Relaxed point defects in Tl4Au6Se5 (P31m)

Each is one defect in a periodic cell, named by the atoms that it adds and removes. Nearby atoms may have rearranged, and its site needn't be the most stable one. Unless it was free, the lattice is the bulk crystal's, which may come from another functional.

Tl in place of one Se atom (Au24Se19Tl17, charge +1), loosely relaxed in r2SCAN+rVV10:
60
Lattice="10.0626 0 0 5.0313 8.7145 0 0 0 18.7104" pbc="T T T"
Se 5.829 2.369 0.422
Tl 10.26 0.41 0.486
Tl 3.896 5.641 1.116
Se 11.723 3.204 1.891
Tl 10.199 6.464 1.913
Tl 3.683 0.644 2.197
Tl 7.677 3.894 2.624
Se 12.611 8.268 2.892
Se 6.173 7.493 3.338
Au 3.4 3.343 3.622
Au 6.316 1.362 3.946
Au 10.576 4.068 3.865
Au 5.506 5.314 4.25
Au 8.132 6.677 4.542
Tl 9.712 1.053 4.746
Au 11.507 7.016 4.707
Se 5.192 3.075 5.297
Se 9.863 5.446 5.76
Tl 4.099 0.005 6.788
Tl 2.909 4.865 6.917
Se 12.508 8.426 7.194
Tl 7.709 3.676 7.26
Se 1.313 1.93 7.369
Se 5.754 7.095 7.642
Au 6.406 1.348 8.671
Au 10.416 3.709 8.737
Au 7.847 6.554 8.761
Au 11.282 7.013 8.782
Au 3.175 2.236 8.922
Au 5.302 5.018 8.856
Tl 9.62 0.395 9.563
Se 5.198 2.904 10.129
Se 9.718 5.631 10.068
Tl 12.809 4.92 11.265
Tl 8.976 8.588 11.407
Tl 7.784 3.541 11.765
Se 12.288 8.406 11.958
Se 1.432 1.962 12.095
Se 5.431 6.916 12.074
Au 7.572 6.427 13.124
Au 10.33 3.705 13.332
Au 11.002 6.96 13.421
Au 6.431 1.38 13.499
Au 5.146 4.914 13.466
Au 3.319 2.325 13.612
Tl 9.683 0.227 14.149
Se 9.343 5.585 14.579
Se 5.31 2.967 14.971
Tl 12.62 4.866 15.389
Tl 8.322 2.865 16.171
Tl 9.579 8.443 16.251
Se 1.602 1.801 16.791
Se 13.539 7.634 16.992
Se 6.684 6.88 17.512
Au 10.683 3.9 17.654
Au 11.519 6.459 17.819
Au 7.163 0.73 17.899
Au 3.672 2.119 18.009
Au 8.916 5.898 17.976
Au 6.265 4.622 18.27

Tl in place of one Se atom (Au24Se19Tl17, charge +3), loosely relaxed in r2SCAN+rVV10:
60
Lattice="10.0626 0 0 5.0313 8.7145 0 0 0 18.7104" pbc="T T T"
Se 9.823 5.599 0.803
Se 5.293 3.017 0.871
Tl 13.166 8.641 1.78
Tl 9.003 8.674 1.988
Tl 2.882 4.87 2.055
Se 11.025 2.012 2.567
Tl 7.947 3.601 2.637
Se 5.878 6.816 2.818
Au 11.481 7.645 3.667
Au 3.008 2.046 3.887
Au 10.622 4.005 3.951
Au 5.49 4.718 3.968
Au 7.994 6.53 4.008
Tl 9.945 0.151 5.007
Se 5.019 2.622 5.11
Se 10.143 6.1 5.093
Au 6.579 0.849 5.76
Tl 3.225 4.973 6.506
Se 1.477 2.245 6.961
Tl 7.815 3.891 7.073
Tl 9.004 8.596 7.082
Se 12.835 8.235 7.465
Se 5.986 7.282 7.829
Au 3.319 2.516 8.574
Au 10.485 3.734 8.562
Au 6.686 1.345 8.73
Au 5.453 5.091 8.781
Au 11.285 6.89 8.808
Au 8.01 6.56 9.013
Tl 9.907 0.75 9.704
Se 5.3 2.935 9.958
Se 9.856 5.446 10.171
Tl 3.042 5.052 11.378
Tl 9.232 8.642 11.39
Se 12.516 8.481 11.908
Se 1.59 2.095 12.006
Tl 7.837 3.683 11.965
Se 5.949 7.083 12.262
Au 6.496 1.399 13.435
Au 10.625 3.803 13.398
Au 11.334 6.999 13.445
Au 3.444 2.401 13.547
Au 5.439 5.067 13.543
Au 7.997 6.567 13.483
Tl 9.791 0.43 14.073
Se 9.836 5.625 14.822
Se 5.387 3.014 14.917
Tl 9.286 8.707 15.939
Tl 12.953 5.019 15.981
Tl 8.168 3.443 16.475
Se 6.109 6.793 16.586
Se 12.594 8.481 16.725
Se 1.451 1.917 16.784
Au 5.581 4.88 18.021
Au 8.091 6.376 17.972
Au 6.502 1.395 18.221
Au 10.693 3.744 18.191
Au 3.339 2.332 18.281
Au 11.392 7.016 18.276
Tl 5.068 8.707 18.312

Tl in place of one Se atom (Au24Se19Tl17, charge -1), relaxed in r2SCAN+rVV10:
60
Lattice="10.0626 0 0 5.0313 8.7145 0 0 0 18.7104" pbc="T T T"
Se 5.302 3.006 0.803
Se 9.844 5.728 0.882
Tl 13.032 8.085 1.949
Tl 2.836 4.79 2.161
Tl 9.446 8.699 2.524
Tl 7.875 3.427 2.682
Se 5.939 7.117 2.724
Se 11.256 2.108 2.776
Au 5.479 5.005 3.893
Au 11.386 6.92 4.031
Au 7.08 1.018 4.065
Au 3.236 2.331 4.089
Au 10.421 3.923 4.199
Au 7.886 6.673 4.178
Tl 9.794 0.24 4.931
Se 5.297 2.953 5.235
Se 9.51 5.629 5.688
Tl 2.955 4.929 6.521
Tl 9.395 8.683 6.635
Tl 7.835 3.508 7.076
Se 1.434 2.018 7.203
Se 12.554 8.383 7.401
Se 6.006 7.017 7.484
Au 10.499 3.691 8.662
Au 5.407 4.988 8.7
Au 6.438 1.352 8.796
Au 3.286 2.372 8.755
Au 7.988 6.469 8.783
Au 11.347 6.874 8.877
Tl 9.899 0.307 9.425
Se 5.218 2.992 10.139
Se 9.777 5.488 10.152
Tl 2.914 5.017 11.321
Tl 9.361 8.584 11.339
Tl 7.927 3.538 11.844
Se 1.532 2 11.938
Se 12.641 8.448 12.023
Se 5.981 6.982 12.103
Au 10.603 3.729 13.343
Au 5.437 5 13.425
Au 8.016 6.479 13.351
Au 6.546 1.386 13.47
Au 3.396 2.326 13.479
Au 11.418 6.971 13.529
Tl 9.979 0.295 14.106
Se 9.819 5.575 14.749
Se 5.33 2.991 14.849
Tl 3.088 5.254 15.913
Tl 9.336 8.637 16.114
Se 1.544 2.376 16.48
Tl 8.002 3.679 16.628
Se 12.631 8.517 16.647
Se 6.113 6.954 16.701
Au 6.571 1.445 18.14
Au 3.378 2.548 18.074
Au 10.682 3.994 18.073
Au 5.519 5.038 18.123
Au 8.072 6.538 18.115
Au 11.385 7.091 18.228
Tl 10.215 0.451 18.549

Tl in place of one Se atom (Au24Se19Tl17, charge +2, atomic moments summing to 0.7 μB), relaxed in r2SCAN+rVV10:
60
Lattice="10.0626 0 0 5.0313 8.7145 0 0 0 18.7104" pbc="T T T"
Se 5.347 3.074 0.817
Se 9.647 5.698 0.916
Tl 2.722 4.643 1.911
Tl 13.252 8.535 2.083
Tl 4.398 0.017 2.412
Tl 8.07 3.393 2.587
Se 5.713 6.627 2.55
Se 1.367 1.986 2.951
Au 5.516 4.587 3.856
Au 7.773 6.511 3.864
Au 11.751 6.633 3.89
Au 10.511 3.862 4.249
Au 3.401 2.234 4.276
Au 6.629 0.447 4.642
Tl 15.054 8.666 4.993
Se 5.587 2.62 5.314
Se 9.645 5.903 5.296
Tl 3.121 5.008 6.427
Se 1.308 2.216 7.047
Tl 9.117 8.689 6.98
Tl 7.9 3.932 7.185
Se 12.63 8.465 7.236
Se 5.892 7.235 7.737
Au 6.473 1.439 8.604
Au 3.184 2.536 8.598
Au 10.521 3.833 8.667
Au 5.32 5.092 8.746
Au 11.338 6.993 8.69
Au 7.948 6.595 8.899
Tl 9.7 0.637 9.568
Se 5.156 2.965 9.982
Se 9.862 5.669 10.131
Tl 12.984 5.07 11.386
Tl 4.175 0.006 11.477
Tl 7.821 3.718 11.822
Se 1.372 2.105 11.961
Se 12.54 8.53 12.017
Se 5.868 7.098 12.166
Au 10.481 3.839 13.381
Au 5.343 5.07 13.436
Au 7.91 6.587 13.405
Au 6.455 1.474 13.458
Au 3.252 2.418 13.479
Au 11.32 7.058 13.533
Tl 9.827 0.398 14.141
Se 5.193 3.037 14.839
Se 9.727 5.69 14.792
Tl 13.018 5.307 15.835
Tl 9.52 8.711 16.216
Tl 8.084 3.329 16.348
Se 6.195 6.782 16.401
Se 1.487 2.333 16.623
Se 12.884 8.36 17.143
Au 5.612 4.913 17.896
Au 8.071 6.446 17.924
Au 3.397 2.657 18.103
Au 10.547 3.943 18.16
Au 6.618 1.369 18.345
Tl 0.598 0.137 18.551
Au 11.471 6.981 18.586

Tl in place of one Se atom (Au24Se19Tl17, charge -2, atomic moments summing to 0.4 μB), relaxed in r2SCAN+rVV10:
60
Lattice="10.0626 0 0 5.0313 8.7145 0 0 0 18.7104" pbc="T T T"
Se 5.334 3.088 0.747
Se 9.849 5.736 0.91
Tl 12.969 8.086 1.935
Tl 2.855 4.801 2.179
Tl 4.375 0.097 2.253
Tl 7.924 3.38 2.657
Se 1.192 2.031 2.756
Se 6.017 7.145 2.775
Au 5.541 5.014 3.895
Au 6.951 1.017 4.008
Au 11.192 6.98 3.967
Au 3.224 2.298 4.085
Au 10.474 3.867 4.185
Au 8.002 6.636 4.159
Tl 9.696 0.238 4.874
Se 5.285 2.96 5.209
Se 9.596 5.541 5.726
Tl 9.4 8.689 6.466
Tl 2.954 4.896 6.596
Tl 7.85 3.48 7.066
Se 1.458 1.953 7.217
Se 6.069 6.969 7.424
Se 12.512 8.429 7.455
Au 10.527 3.625 8.688
Au 5.428 4.995 8.71
Au 3.297 2.324 8.779
Au 8.039 6.422 8.75
Au 6.366 1.378 8.852
Au 11.281 6.924 8.912
Tl 9.925 0.222 9.408
Se 5.174 3.044 10.19
Se 9.798 5.433 10.165
Tl 12.935 5.024 11.432
Tl 9.395 8.571 11.405
Tl 7.922 3.553 11.891
Se 1.499 2.014 12.001
Se 5.981 6.932 12.048
Se 12.647 8.425 12.021
Au 10.584 3.744 13.424
Au 5.422 4.99 13.437
Au 7.998 6.472 13.354
Au 6.586 1.373 13.483
Au 3.393 2.313 13.518
Au 11.441 6.972 13.584
Tl 9.996 0.225 14.097
Se 9.788 5.62 14.798
Se 5.358 2.971 14.859
Tl 3.109 5.36 15.944
Tl 4.218 0.012 16.183
Se 1.533 2.411 16.455
Se 6.191 7.025 16.641
Se 12.611 8.517 16.604
Tl 8.017 3.648 16.695
Au 3.382 2.617 18.045
Au 10.737 4.06 18.06
Au 5.515 5.116 18.058
Au 8.083 6.566 18.143
Au 6.536 1.385 18.174
Au 11.425 7.068 18.228
Tl 10.175 0.455 18.493

Au in place of one Se atom (Au25Se19Tl16, charge +1), loosely relaxed in r2SCAN+rVV10:
60
Lattice="10.0626 0 0 5.0313 8.7145 0 0 0 18.7104" pbc="T T T"
Tl 10.079 0.059 0.196
Se 5.369 2.7 0.37
Tl 3.426 5.135 1.645
Au 10.267 5.793 2.024
Tl 9.298 8.708 1.966
Se 1.527 2.249 2.223
Tl 7.9 3.659 2.168
Se 12.754 8.381 2.661
Se 6.306 7.239 2.967
Au 3.397 2.596 3.766
Au 6.57 1.424 3.9
Au 10.661 3.721 3.928
Au 5.631 5.141 4.015
Au 8.303 6.491 4.151
Au 11.545 6.942 4.227
Tl 9.943 0.536 4.79
Se 5.303 3.034 5.231
Se 10.051 5.455 5.538
Tl 9.169 8.684 6.618
Tl 3.035 4.89 6.8
Se 12.482 8.407 7.06
Tl 7.871 3.676 7.161
Se 1.432 2.003 7.377
Se 5.861 7.064 7.49
Au 6.508 1.37 8.575
Au 10.536 3.782 8.74
Au 7.931 6.57 8.681
Au 11.276 7.02 8.673
Au 5.414 5.016 8.76
Au 3.323 2.283 8.884
Tl 9.68 0.348 9.425
Se 5.362 2.937 10.075
Se 9.762 5.685 10.063
Tl 12.873 4.955 11.313
Tl 9.012 8.673 11.365
Tl 7.834 3.759 11.883
Se 12.37 8.49 11.88
Se 1.248 2.053 12.094
Se 5.65 7.056 12.158
Au 6.403 1.457 13.371
Au 10.44 3.9 13.433
Au 5.202 5.021 13.431
Au 7.713 6.562 13.365
Au 11.115 7.062 13.396
Au 3.175 2.364 13.552
Tl 9.621 0.305 14.154
Se 5.185 2.996 14.826
Se 9.558 5.765 14.776
Tl 12.676 4.907 15.767
Tl 4.306 0.019 16.182
Tl 8.096 3.14 16.232
Se 12.883 7.891 16.825
Se 11.067 2.37 16.943
Se 6.799 6.941 17.156
Au 6.691 1.015 17.903
Au 3.212 2.464 17.963
Au 6.077 4.826 18.09
Au 8.715 6.247 18.529
Au 11.469 6.709 18.456
Au 10.529 4.072 18.665

Au in place of one Se atom (Au25Se19Tl16, charge -1), relaxed in r2SCAN+rVV10:
60
Lattice="10.0626 0 0 5.0313 8.7145 0 0 0 18.7104" pbc="T T T"
Tl 9.864 0.24 0.048
Se 5.334 2.927 0.789
Au 10.041 5.746 1.064
Tl 8.826 8.543 1.9
Tl 3.017 4.97 1.958
Se 12.316 8.394 2.216
Se 11.292 2.164 2.455
Tl 7.743 4.345 2.454
Se 5.608 7.274 3.247
Au 6.288 1.323 3.735
Au 10.451 4.01 3.804
Au 11.094 6.959 3.754
Au 3.089 2.332 4.037
Au 5.202 5.049 4.22
Au 7.708 6.75 4.379
Tl 9.292 0.837 4.665
Se 5.148 2.819 5.3
Se 9.72 5.745 5.412
Tl 12.927 4.975 6.589
Tl 9.326 8.655 6.844
Tl 7.896 3.521 6.975
Se 1.374 1.992 7.122
Se 12.682 8.329 7.323
Se 6.01 6.97 7.482
Au 10.5 3.664 8.629
Au 6.581 1.323 8.689
Au 3.255 2.335 8.663
Au 5.431 4.911 8.657
Au 8.012 6.406 8.756
Au 11.432 6.87 8.837
Tl 9.953 0.263 9.471
Se 5.236 2.86 10.017
Se 9.849 5.497 10.106
Tl 3.039 4.987 11.368
Tl 9.434 8.542 11.588
Tl 7.97 3.467 11.859
Se 1.618 2.026 11.98
Se 6.09 6.839 12.059
Se 12.728 8.32 12.058
Au 10.647 3.688 13.433
Au 5.535 4.868 13.42
Au 8.064 6.387 13.42
Au 6.68 1.283 13.519
Au 3.491 2.353 13.525
Au 11.503 6.862 13.594
Tl 10.135 0.199 14.152
Se 9.857 5.525 14.844
Se 5.461 2.884 14.898
Tl 3.263 5.379 15.806
Tl 9.402 8.493 16.395
Se 12.683 8.637 16.509
Se 1.404 2.015 16.789
Se 6.082 6.956 16.849
Tl 8.467 3.813 17.182
Au 11.521 4.265 17.921
Au 6.627 1.51 18.011
Au 5.419 4.965 18.133
Au 11.997 6.85 18.167
Au 3.358 2.11 18.271
Au 7.889 6.512 18.507

Au in place of one Se atom (Au25Se19Tl16, charge -3), relaxed in r2SCAN+rVV10:
60
Lattice="10.0626 0 0 5.0313 8.7145 0 0 0 18.7104" pbc="T T T"
Tl 9.881 0.345 0.182
Se 5.305 2.936 0.686
Se 9.627 5.721 0.816
Tl 3.161 5.438 1.498
Au 12.382 8.375 2.118
Se 6.196 6.802 2.236
Se 11.294 2.588 2.439
Tl 4.543 0.123 2.893
Tl 7.688 2.688 3.095
Au 3.258 2.672 3.791
Au 5.368 4.997 3.796
Au 7.94 6.499 3.928
Au 10.575 4.316 4.007
Au 12.932 6.454 4.18
Tl 5.034 8.617 4.448
Au 6.881 0.229 4.835
Se 5.224 2.986 5.253
Se 9.621 5.91 5.59
Tl 3.052 5.003 6.624
Tl 4.515 0.112 6.798
Tl 7.886 3.843 6.908
Se 1.286 2.01 7.046
Se 6.1 7.086 7.526
Se 12.824 8.657 7.509
Au 10.494 3.73 8.547
Au 3.162 2.358 8.589
Au 5.419 5.063 8.714
Au 6.544 1.559 8.827
Au 8.128 6.556 8.765
Au 11.538 7.015 8.789
Tl 10.097 0.411 9.491
Se 5.027 3.024 10.051
Se 9.983 5.583 10.053
Tl 9.233 8.607 11.377
Tl 2.902 4.978 11.54
Tl 7.857 3.681 11.722
Se 12.492 8.414 11.933
Se 1.444 2.026 12.051
Se 5.866 7.05 12.22
Au 6.546 1.428 13.392
Au 10.465 3.736 13.444
Au 7.927 6.53 13.423
Au 5.398 5.027 13.517
Au 11.286 6.982 13.525
Au 3.321 2.328 13.577
Tl 9.757 0.347 14.226
Se 5.324 2.96 14.843
Se 9.708 5.6 14.827
Tl 12.919 5.152 16.048
Tl 9.344 8.636 16.295
Se 12.529 8.337 16.555
Se 1.357 2.153 16.671
Se 5.858 7.051 16.723
Tl 7.861 3.445 16.807
Au 5.385 4.987 17.986
Au 7.891 6.597 18.033
Au 3.345 2.32 18.073
Au 10.52 3.903 18.143
Au 11.352 7 18.309
Au 6.77 1.126 18.528

Au in place of one Se atom (Au25Se19Tl16, charge +2, atomic moments summing to 0.7 μB), relaxed in r2SCAN+rVV10:
60
Lattice="10.0626 0 0 5.0313 8.7145 0 0 0 18.7104" pbc="T T T"
Tl 5.347 8.693 0.149
Au 10.656 4.025 0.192
Se 5.431 2.655 0.253
Tl 3.536 5.115 1.69
Tl 4.315 0.025 1.975
Au 10.358 5.865 2.131
Se 1.391 2.253 2.217
Tl 7.867 3.76 2.161
Se 12.771 8.383 2.625
Se 6.221 7.35 3.029
Au 3.332 2.598 3.688
Au 6.589 1.462 3.814
Au 10.596 3.713 3.978
Au 5.583 5.206 4.006
Au 8.26 6.551 4.105
Au 11.56 7.037 4.303
Tl 9.827 0.61 4.893
Se 5.263 3.04 5.122
Se 9.997 5.513 5.511
Tl 9.083 8.711 6.637
Tl 2.997 4.84 6.782
Se 12.438 8.321 6.988
Tl 7.865 3.647 7.114
Se 1.36 2.003 7.429
Se 5.828 7.021 7.442
Au 6.489 1.316 8.49
Au 11.227 6.992 8.646
Au 5.4 4.965 8.702
Au 7.887 6.566 8.666
Au 10.48 3.809 8.763
Au 3.288 2.264 8.89
Tl 9.613 0.276 9.4
Se 5.373 2.884 10.012
Se 9.707 5.716 10.084
Tl 12.877 4.963 11.238
Tl 8.971 8.694 11.362
Tl 7.787 3.764 11.851
Se 12.328 8.512 11.955
Se 1.212 2.1 12.052
Se 5.667 7.071 12.116
Au 6.331 1.493 13.408
Au 10.381 3.896 13.439
Au 5.167 5.059 13.399
Au 7.698 6.567 13.37
Au 3.128 2.436 13.518
Au 11.069 7.073 13.453
Tl 9.634 0.291 14.107
Se 5.111 3.069 14.836
Se 9.512 5.746 14.808
Tl 12.585 4.934 15.791
Tl 4.413 0.055 16.124
Tl 8.1 3.013 16.104
Se 11.033 2.342 17.086
Se 13.196 7.811 17.076
Se 6.958 6.926 17.219
Au 6.781 0.921 17.882
Au 3.247 2.467 17.913
Au 6.191 4.794 18.066
Au 8.896 6.175 18.522
Au 11.617 6.661 18.563

Au in place of one Se atom (Au25Se19Tl16, charge -2, atomic moments summing to 0.5 μB), relaxed in r2SCAN+rVV10:
60
Lattice="10.0626 0 0 5.0313 8.7145 0 0 0 18.7104" pbc="T T T"
Tl 9.816 0.184 0.245
Se 5.27 2.821 0.715
Se 9.652 5.742 0.855
Tl 3.059 5.277 1.53
Au 12.312 8.378 2.045
Se 6.185 6.542 2.166
Se 11.351 2.606 2.64
Tl 4.441 0.063 2.743
Tl 7.922 2.704 2.854
Au 5.452 4.751 3.78
Au 3.363 2.642 3.943
Au 7.909 6.455 3.893
Au 10.65 4.427 4.116
Au 13.18 6.454 4.132
Tl 5.331 8.527 4.556
Au 7.114 0.227 4.69
Se 5.535 2.622 5.153
Se 9.652 6.121 5.562
Tl 3.031 5.041 6.616
Tl 4.258 0.219 6.888
Tl 7.915 4.034 6.903
Se 7.754 0.049 7.239
Se 1.221 2.076 7.163
Se 5.969 7.149 7.664
Au 6.498 1.601 8.647
Au 10.494 3.883 8.6
Au 11.509 7.152 8.575
Au 3.102 2.437 8.707
Au 5.369 5.074 8.791
Au 8.053 6.648 8.82
Tl 9.867 0.524 9.524
Se 10.03 5.812 10.017
Se 5.075 2.985 10.065
Tl 12.954 5.022 11.514
Tl 9.226 8.693 11.481
Tl 7.908 3.72 11.661
Se 12.527 8.477 11.954
Se 1.377 2.074 12.057
Se 5.915 7.004 12.138
Au 6.545 1.483 13.395
Au 7.937 6.515 13.417
Au 10.449 3.799 13.461
Au 5.397 5.021 13.481
Au 11.309 7.04 13.525
Au 3.269 2.384 13.57
Tl 9.812 0.266 14.177
Se 5.278 2.979 14.841
Se 9.74 5.676 14.847
Tl 12.843 4.967 16.165
Tl 9.279 8.635 16.318
Se 12.588 8.294 16.591
Tl 7.918 3.517 16.671
Se 1.232 2.02 16.825
Se 5.825 6.943 16.778
Au 5.347 4.883 18.031
Au 7.878 6.533 18.064
Au 3.251 2.219 18.181
Au 6.665 1.19 18.257
Au 10.462 3.832 18.262
Au 11.382 6.98 18.318

Au in place of one Tl atom (Au25Se20Tl15, charge +2), relaxed in r2SCAN+rVV10:
60
Lattice="10.0626 0 0 5.0313 8.7145 0 0 0 18.7104" pbc="T T T"
Se 9.922 5.513 0.84
Se 5.341 2.92 0.861
Tl 2.998 4.991 2.197
Tl 9.256 8.606 2.195
Tl 7.956 3.656 2.603
Se 12.758 8.508 2.64
Se 1.309 1.915 2.662
Se 6.013 6.975 2.926
Au 6.542 1.385 4.06
Au 3.229 2.273 4.137
Au 10.602 3.746 4.077
Au 11.488 7.043 4.134
Au 5.443 4.957 4.167
Au 8.057 6.477 4.153
Tl 9.899 0.236 4.753
Se 5.211 2.877 5.451
Se 9.965 5.653 5.458
Tl 3.004 5.056 6.749
Tl 9.231 8.627 6.804
Tl 7.947 3.627 7.115
Se 1.448 2.042 7.205
Se 12.591 8.464 7.265
Se 6.012 6.995 7.506
Au 6.521 1.411 8.716
Au 10.591 3.746 8.685
Au 3.283 2.322 8.803
Au 5.436 5.001 8.783
Au 8.028 6.474 8.773
Au 11.437 6.991 8.843
Tl 9.872 0.34 9.351
Se 5.261 2.954 10.123
Se 9.875 5.586 10.119
Tl 2.968 5.09 11.373
Tl 9.225 8.658 11.407
Tl 7.88 3.741 11.888
Se 1.376 2.087 11.986
Se 12.598 8.557 12.001
Se 5.961 7.088 12.25
Au 10.529 3.827 13.431
Au 6.515 1.495 13.458
Au 3.295 2.419 13.455
Au 5.401 5.059 13.483
Au 8.002 6.556 13.475
Au 11.371 7.067 13.493
Tl 9.823 0.426 13.883
Se 5.226 3.023 14.846
Se 9.851 5.697 14.839
Tl 3.002 5.136 16.124
Tl 9.241 8.663 16.213
Tl 8.098 3.406 16.493
Se 1.615 2.079 16.573
Se 12.538 8.388 16.656
Se 6.105 6.893 16.85
Au 9.805 0.522 16.876
Au 10.712 3.696 18.137
Au 6.557 1.319 18.2
Au 5.52 4.933 18.177
Au 8.099 6.382 18.158
Au 3.362 2.282 18.285
Au 11.492 6.939 18.337

Au in place of one Tl atom (Au25Se20Tl15, charge +1, atomic moments summing to 0.7 μB), loosely relaxed in r2SCAN+rVV10:
60
Lattice="10.0626 0 0 5.0313 8.7145 0 0 0 18.7104" pbc="T T T"
Se 9.887 5.515 0.832
Se 5.365 2.951 0.859
Tl 3.012 5.002 2.177
Tl 9.226 8.593 2.171
Se 12.675 8.462 2.548
Se 1.383 1.957 2.559
Tl 7.978 3.62 2.603
Se 6.011 6.972 2.893
Au 6.53 1.348 4.027
Au 10.637 3.726 4.043
Au 3.263 2.279 4.107
Au 8.042 6.458 4.146
Au 11.452 7.015 4.112
Au 5.451 4.958 4.154
Tl 9.859 0.296 4.772
Se 5.242 2.866 5.442
Se 9.952 5.606 5.447
Tl 2.996 5.035 6.725
Tl 9.265 8.62 6.782
Tl 7.945 3.625 7.148
Se 1.461 2.028 7.296
Se 12.606 8.447 7.358
Se 6.006 7.013 7.477
Au 10.568 3.748 8.732
Au 6.527 1.426 8.764
Au 3.329 2.37 8.827
Au 5.44 5.021 8.767
Au 8.011 6.49 8.764
Au 11.388 6.981 8.879
Tl 9.904 0.301 9.414
Se 5.293 3.006 10.162
Se 9.818 5.589 10.156
Tl 13.037 5.154 11.331
Tl 9.179 8.688 11.368
Se 1.445 2.175 11.929
Tl 7.905 3.707 11.924
Se 12.498 8.562 11.957
Se 5.984 7.044 12.204
Au 10.589 3.875 13.422
Au 6.437 1.481 13.457
Au 3.307 2.464 13.484
Au 5.409 5.061 13.508
Au 7.999 6.548 13.493
Au 11.336 7.081 13.512
Tl 9.812 0.456 13.838
Se 5.232 3.037 14.899
Se 9.845 5.693 14.874
Tl 12.99 5.123 16.154
Tl 9.276 8.712 16.197
Tl 8.135 3.351 16.505
Se 1.632 2.042 16.621
Se 6.123 6.853 16.749
Se 12.548 8.369 16.683
Au 9.826 0.455 16.934
Au 5.542 4.919 18.119
Au 8.097 6.359 18.099
Au 6.571 1.315 18.223
Au 10.714 3.676 18.167
Au 3.368 2.3 18.325
Au 11.457 6.974 18.373
